Relaxed crystal structures

Sr6Nb2O11 (P1), relaxed in r2SCAN:
{"group": "P1", "cell": {"a": 5.973, "b": 5.945, "c": 19.327, "alpha": 97.98, "beta": 91.18, "gamma": 119.96}, "sites": [["Sr", "1a", 0, 0, 0], ["Sr", "1a", 0.0402, 0.9169, 0.8109], ["Sr", "1a", 0.0901, 0.1156, 0.1833], ["Sr", "1a", 0.2728, 0.4516, 0.599], ["Sr", "1a", 0.3151, 0.6245, 0.9699], ["Sr", "1a", 0.3553, 0.5862, 0.7816], ["Sr", "1a", 0.4587, 0.8468, 0.311], ["Sr", "1a", 0.6009, 1.0775, 0.4998], ["Sr", "1a", 0.6357, 0.1645, 0.6831], ["Sr", "1a", 0.7227, 0.3863, 0.0987], ["Sr", "1a", 0.8093, 0.5013, 0.2816], ["Sr", "1a", 0.9071, 0.7331, 0.4705], ["Nb", "1a", 0.2636, 0.2915, 0.3907], ["Nb", "1a", 0.4068, 0.7485, 0.1404], ["Nb", "1a", 0.6747, 0.3492, 0.8907], ["Nb", "1a", 0.9593, 0.8155, 0.6406], ["O", "1a", 0.0843, 0.2491, 0.4709], ["O", "1a", 0.1079, 0.9038, 0.3648], ["O", "1a", 0.123, 0.3369, 0.3099], ["O", "1a", 0.2085, 0.1609, 0.7025], ["O", "1a", 0.2441, 0.8657, 0.5776], ["O", "1a", 0.0618, 0.6179, 0.698], ["O", "1a", 0.1587, 0.3927, 0.0873], ["O", "1a", 0.1308, 0.7206, 0.2017], ["O", "1a", 0.2947, 0.9233, 0.0756], ["O", "1a", 0.3184, 0.2197, 0.9191], ["O", "1a", 0.4964, 0.6784, 0.4183], ["O", "1a", 0.5422, 1.0891, 0.81], ["O", "1a", 0.5953, 0.2913, 0.3895], ["O", "1a", 0.6749, 0.772, 0.0761], ["O", "1a", 0.5281, 0.5804, 0.2044], ["O", "1a", 0.6754, 0.6815, 0.8899], ["O", "1a", 0.6558, 0.0994, 0.1977], ["O", "1a", 0.7071, 0.4818, 0.5757], ["O", "1a", 0.8453, 1.0058, 0.586], ["O", "1a", 0.685, 0.7641, 0.7037], ["O", "1a", 0.8034, 0.2884, 0.9711], ["O", "1a", 1.033, 0.5518, 0.863]]}

Sc2SnTe4 (C2/m), relaxed in r2SCAN:
{"group": "C2/m", "cell": {"a": 16.268, "b": 4.224, "c": 7.272, "beta": 114.61}, "sites": [["Sc", "4i", 0.2591, 0, 0.2774], ["Sn", "2a", 0, 0, 0], ["Te", "4i", 0.1308, 0, 0.4676], ["Te", "4i", 0.3561, 0, 0.0135]]}

Sc2SnTe4 (Pnma), relaxed in r2SCAN:
{"group": "Pnma", "cell": {"a": 13.447, "b": 4.186, "c": 15.306}, "sites": [["Sn", "4c", 0.7236, 0.25, 0.6856], ["Sc", "4c", 0.4172, 0.25, 0.084], ["Sc", "4c", 0.4394, 0.25, 0.6169], ["Te", "4c", 0.208, 0.25, 0.16], ["Te", "4c", 0.1255, 0.25, 0.4607], ["Te", "4c", 0.5356, 0.25, 0.7867], ["Te", "4c", 0.4109, 0.25, 0.427]]}
